Relaxed structures: I4/mmm CaO2(001) on Fm-3m PbSe(100)

9 cells of CaO2(001) on 5 of PbSe(100), with [010] along [01-3]; the film is strained by −1.1% and −1.1% in the plane and +1.2% along its normal. The learned potential PET-MAD placed the film on the substrate, for up to three pairs of terminations. DFT then relaxed up to 6 Å on each side of the interface, with the rest of the substrate held and the rest of the film rigid, and the same atoms of each slab alone.

The interface (54 Ca, 108 O, 40 Pb and 40 Se atoms), relaxed in r2SCAN+rVV10:
242
Lattice="4.3452 8.6904 0 -8.6904 4.3452 0 0 0 56" pbc="T T F"
Pb -2.178 2.171 6.738
Se -4.348 4.338 6.717
Se -0.002 4.338 6.717
Pb -6.523 6.516 6.738
Pb -2.178 6.516 6.738
Pb 2.167 6.516 6.738
Se -4.348 8.683 6.717
Se -0.003 8.683 6.717
Pb -2.178 10.861 6.738
Se -4.348 13.028 6.717
Se -2.177 2.169 9.622
Pb -4.349 4.345 9.615
Pb -0.003 4.345 9.615
Se -6.522 6.514 9.622
Se -2.177 6.514 9.622
Se 2.168 6.514 9.622
Pb -4.349 8.69 9.615
Pb -0.003 8.69 9.615
Pb 4.342 8.69 9.615
Se -2.177 10.859 9.622
Se 0 0 12.824
Pb -2.173 2.173 12.824
Se -4.345 4.345 12.824
Se 0 4.345 12.824
Pb -6.518 6.518 12.824
Pb -2.173 6.518 12.824
Pb 2.173 6.518 12.824
Se -4.345 8.69 12.824
Se 0 8.69 12.824
Pb -2.173 10.863 12.824
Pb 0 0 15.896
Se -2.173 2.173 15.896
Pb -4.345 4.345 15.896
Pb 0 4.345 15.896
Se -6.518 6.518 15.896
Se -2.173 6.518 15.896
Se 2.173 6.518 15.896
Pb -4.345 8.69 15.896
Pb 0 8.69 15.896
Se -2.173 10.863 15.896
Se 0 0 18.969
Pb -2.173 2.173 18.969
Se -4.345 4.345 18.969
Se 0 4.345 18.969
Pb -6.518 6.518 18.969
Pb -2.173 6.518 18.969
Pb 2.173 6.518 18.969
Se -4.345 8.69 18.969
Se 0 8.69 18.969
Pb -2.173 10.863 18.969
Pb 0 0 22.041
Se -2.173 2.173 22.041
Pb -4.345 4.345 22.041
Pb 0 4.345 22.041
Se -6.518 6.518 22.041
Se -2.173 6.518 22.041
Se 2.173 6.518 22.041
Pb -4.345 8.69 22.041
Pb 0 8.69 22.041
Se -2.173 10.863 22.041
Pb -2.181 2.171 25.206
Se -4.349 4.345 25.156
Se 0 4.348 25.213
Pb -6.513 6.517 25.208
Pb -2.178 6.51 25.208
Pb 2.166 6.52 25.194
Se -4.353 8.693 25.211
Se -0.001 8.686 25.203
Se 4.338 8.688 25.202
Pb -2.178 10.868 25.205
Se -2.195 2.16 28.129
Pb -4.362 4.343 28.094
Pb -0.031 4.362 28.128
Se -6.486 6.528 28.14
Se -2.17 6.488 28.14
Pb -4.362 8.665 28.129
Pb 0.019 8.714 28.123
Se -2.19 10.889 28.127
Pb -4.333 13.014 28.124
Se 2.159 6.526 28.177
O -4.49 4.435 30.845
O -0.176 5.885 30.906
O -5.931 8.77 30.909
O 1.278 8.825 30.901
O -4.465 11.71 30.901
O -1.583 2.995 31.005
O -7.409 5.896 31.001
O -3.046 7.367 30.985
O -1.6 10.23 31.022
Ca 2.026 6.619 31.409
Ca -3.758 2.272 31.744
Ca -6.668 3.709 31.731
Ca -2.318 5.19 31.678
Ca -5.238 6.62 31.675
Ca -0.888 0.84 31.84
Ca 0.583 3.715 31.883
Ca -0.887 8.058 31.862
Ca -3.763 9.529 31.868
O -4.493 4.456 32.366
O -0.116 5.896 32.414
O -5.936 8.805 32.418
O 1.298 8.76 32.409
O -4.515 11.697 32.41
O -1.6 3.045 32.517
O -7.404 5.864 32.513
O -3.086 7.345 32.497
O -1.565 10.234 32.536
O -0.885 0.827 34.334
O -3.771 2.283 34.331
O -6.669 3.731 34.331
O 0.579 3.735 34.336
O -2.326 5.181 34.33
O -5.222 6.625 34.33
O 2.02 6.627 34.329
O -0.872 8.067 34.335
O -3.781 9.531 34.335
Ca -1.606 3.007 35.065
Ca -4.496 4.454 35.098
Ca -7.387 5.895 35.065
Ca -0.145 5.901 35.078
Ca -3.054 7.34 35.069
Ca -5.946 8.804 35.076
Ca 1.298 8.787 35.085
Ca -1.597 10.25 35.061
Ca -4.507 11.693 35.085
O -0.875 0.828 35.827
O -3.772 2.276 35.827
O -6.668 3.725 35.827
O 0.574 3.725 35.827
O -2.323 5.173 35.827
O -5.22 6.622 35.827
O 2.022 6.622 35.827
O -0.875 8.07 35.827
O -3.771 9.518 35.827
O -1.6 3.001 37.678
O -4.497 4.45 37.678
O -7.394 5.898 37.678
O -0.152 5.898 37.678
O -3.049 7.346 37.678
O -5.945 8.795 37.678
O 1.297 8.795 37.678
O -1.6 10.243 37.678
O -4.497 11.692 37.678
Ca -0.875 0.829 38.431
Ca -3.771 2.278 38.431
Ca -6.668 3.726 38.431
Ca 0.574 3.726 38.431
Ca -2.323 5.175 38.431
Ca -5.22 6.623 38.431
Ca 2.022 6.623 38.431
Ca -0.875 8.071 38.431
Ca -3.771 9.52 38.431
O -1.599 3.001 39.185
O -4.496 4.449 39.185
O -7.392 5.897 39.185
O -0.15 5.897 39.185
O -3.047 7.346 39.185
O -5.944 8.794 39.185
O 1.298 8.794 39.185
O -1.599 10.243 39.185
O -4.496 11.691 39.185
O -0.876 0.829 41.036
O -3.773 2.277 41.036
O -6.67 3.725 41.036
O 0.573 3.725 41.036
O -2.324 5.174 41.036
O -5.221 6.622 41.036
O 2.021 6.622 41.036
O -0.876 8.071 41.036
O -3.773 9.519 41.036
Ca -1.599 3.002 41.79
Ca -4.496 4.45 41.79
Ca -7.393 5.899 41.79
Ca -0.151 5.899 41.79
Ca -3.047 7.347 41.79
Ca -5.944 8.796 41.79
Ca 1.298 8.796 41.79
Ca -1.599 10.244 41.79
Ca -4.496 11.692 41.79
O -0.875 0.828 42.544
O -3.772 2.276 42.544
O -6.668 3.725 42.544
O 0.574 3.725 42.544
O -2.323 5.173 42.544
O -5.22 6.622 42.544
O 2.022 6.622 42.544
O -0.875 8.07 42.544
O -3.771 9.518 42.544
O -1.6 3.001 44.394
O -4.497 4.45 44.394
O -7.394 5.898 44.394
O -0.152 5.898 44.394
O -3.049 7.346 44.394
O -5.945 8.795 44.394
O 1.297 8.795 44.394
O -1.6 10.243 44.394
O -4.497 11.692 44.394
Ca -0.879 0.831 45.13
Ca -3.776 2.28 45.13
Ca -6.673 3.728 45.13
Ca 0.569 3.728 45.13
Ca -2.328 5.176 45.13
Ca -5.225 6.625 45.13
Ca 2.017 6.625 45.13
Ca -0.88 8.073 45.13
Ca -3.776 9.522 45.13
O -1.605 3.006 45.895
O -4.502 4.454 45.895
O -7.399 5.903 45.895
O -0.157 5.903 45.895
O -3.053 7.351 45.895
O -5.95 8.8 45.895
O 1.292 8.8 45.895
O -1.605 10.248 45.895
O -4.502 11.696 45.895
O -0.876 0.825 47.779
O -3.773 2.273 47.779
O -6.67 3.722 47.779
O 0.572 3.722 47.779
O -2.325 5.17 47.779
O -5.221 6.618 47.779
O 2.02 6.618 47.779
O -0.876 8.067 47.779
O -3.773 9.515 47.779
Ca -1.6 2.998 48.472
Ca -4.496 4.447 48.472
Ca -7.393 5.895 48.472
Ca -0.151 5.895 48.472
Ca -3.048 7.343 48.472
Ca -5.945 8.792 48.472
Ca 1.297 8.792 48.472
Ca -1.6 10.24 48.472
Ca -4.496 11.688 48.472
O -0.874 0.823 49.29
O -3.771 2.271 49.29
O -6.667 3.719 49.29
O 0.575 3.719 49.29
O -2.322 5.168 49.29
O -5.219 6.616 49.29
O 2.023 6.616 49.29
O -0.874 8.065 49.29
O -3.771 9.513 49.29

The strained slab of I4/mmm CaO2(001) alone (54 Ca and 108 O atoms), relaxed in r2SCAN+rVV10:
162
Lattice="4.3452 8.6904 0 -8.6904 4.3452 0 0 0 32" pbc="T T F"
O -1.602 2.994 6.851
O -4.498 4.443 6.852
O -7.395 5.891 6.851
O -0.153 5.891 6.851
O -3.05 7.34 6.851
O -5.947 8.788 6.852
O 1.295 8.788 6.851
O -1.602 10.236 6.851
O -4.498 11.685 6.852
Ca -0.878 0.821 7.659
Ca -3.775 2.269 7.658
Ca -6.672 3.718 7.657
Ca 0.571 3.718 7.658
Ca -2.326 5.167 7.658
Ca -5.223 6.615 7.659
Ca 2.019 6.615 7.658
Ca -0.878 8.063 7.658
Ca -3.775 9.511 7.659
O -1.602 2.994 8.358
O -4.499 4.442 8.358
O -7.396 5.89 8.358
O -0.154 5.89 8.358
O -3.05 7.339 8.358
O -5.947 8.787 8.358
O 1.294 8.787 8.358
O -1.602 10.236 8.358
O -4.499 11.684 8.358
O -0.879 0.829 10.223
O -3.776 2.277 10.223
O -6.673 3.726 10.223
O 0.569 3.725 10.223
O -2.328 5.175 10.223
O -5.224 6.623 10.223
O 2.018 6.623 10.223
O -0.879 8.071 10.223
O -3.776 9.519 10.223
Ca -1.603 2.999 10.957
Ca -4.5 4.447 10.955
Ca -7.396 5.896 10.959
Ca -0.155 5.896 10.955
Ca -3.051 7.344 10.96
Ca -5.948 8.793 10.956
Ca 1.294 8.793 10.959
Ca -1.603 10.241 10.956
Ca -4.5 11.689 10.956
O -0.878 0.823 11.718
O -3.775 2.272 11.718
O -6.672 3.72 11.718
O 0.57 3.72 11.718
O -2.327 5.168 11.718
O -5.223 6.617 11.718
O 2.019 6.617 11.718
O -0.878 8.065 11.718
O -3.775 9.514 11.718
O -1.604 2.997 13.569
O -4.5 4.445 13.569
O -7.397 5.893 13.569
O -0.155 5.893 13.569
O -3.052 7.342 13.569
O -5.949 8.79 13.569
O 1.293 8.79 13.569
O -1.604 10.239 13.569
O -4.5 11.687 13.569
Ca -0.878 0.825 14.322
Ca -3.775 2.273 14.322
Ca -6.672 3.721 14.322
Ca 0.57 3.721 14.322
Ca -2.327 5.17 14.322
Ca -5.223 6.618 14.322
Ca 2.019 6.618 14.322
Ca -0.878 8.067 14.322
Ca -3.775 9.515 14.322
O -1.602 2.996 15.076
O -4.499 4.444 15.076
O -7.396 5.893 15.076
O -0.154 5.893 15.076
O -3.051 7.341 15.076
O -5.948 8.79 15.076
O 1.294 8.79 15.076
O -1.602 10.238 15.076
O -4.499 11.686 15.076
O -0.879 0.824 16.927
O -3.776 2.272 16.927
O -6.673 3.721 16.927
O 0.569 3.721 16.927
O -2.328 5.169 16.927
O -5.225 6.618 16.927
O 2.017 6.618 16.927
O -0.879 8.066 16.927
O -3.776 9.514 16.927
Ca -1.602 2.997 17.68
Ca -4.499 4.446 17.68
Ca -7.396 5.894 17.68
Ca -0.154 5.894 17.68
Ca -3.051 7.342 17.68
Ca -5.948 8.791 17.68
Ca 1.294 8.791 17.68
Ca -1.602 10.239 17.68
Ca -4.499 11.688 17.68
O -0.878 0.823 18.435
O -3.775 2.272 18.435
O -6.672 3.72 18.435
O 0.57 3.72 18.435
O -2.327 5.168 18.435
O -5.223 6.617 18.435
O 2.019 6.617 18.435
O -0.878 8.065 18.435
O -3.775 9.514 18.435
O -1.604 2.997 20.285
O -4.5 4.445 20.285
O -7.397 5.893 20.285
O -0.155 5.893 20.285
O -3.052 7.342 20.285
O -5.949 8.79 20.285
O 1.293 8.79 20.285
O -1.604 10.239 20.285
O -4.5 11.687 20.285
Ca -0.883 0.827 21.021
Ca -3.78 2.275 21.021
Ca -6.677 3.723 21.021
Ca 0.565 3.723 21.021
Ca -2.331 5.172 21.021
Ca -5.228 6.62 21.021
Ca 2.014 6.62 21.021
Ca -0.883 8.069 21.021
Ca -3.78 9.517 21.021
O -1.608 3.001 21.786
O -4.505 4.45 21.786
O -7.402 5.898 21.786
O -0.16 5.898 21.786
O -3.057 7.346 21.786
O -5.954 8.795 21.786
O 1.288 8.795 21.786
O -1.608 10.243 21.786
O -4.505 11.692 21.786
O -0.88 0.82 23.67
O -3.777 2.268 23.67
O -6.673 3.717 23.67
O 0.569 3.717 23.67
O -2.328 5.165 23.67
O -5.225 6.614 23.67
O 2.017 6.614 23.67
O -0.88 8.062 23.67
O -3.777 9.511 23.67
Ca -1.603 2.993 24.363
Ca -4.5 4.442 24.363
Ca -7.397 5.89 24.363
Ca -0.155 5.89 24.363
Ca -3.052 7.339 24.363
Ca -5.948 8.787 24.363
Ca 1.294 8.787 24.363
Ca -1.603 10.235 24.363
Ca -4.5 11.684 24.363
O -0.877 0.818 25.181
O -3.774 2.266 25.181
O -6.671 3.715 25.181
O 0.571 3.715 25.181
O -2.326 5.163 25.181
O -5.222 6.611 25.181
O 2.02 6.611 25.181
O -0.877 8.06 25.181
O -3.774 9.508 25.181
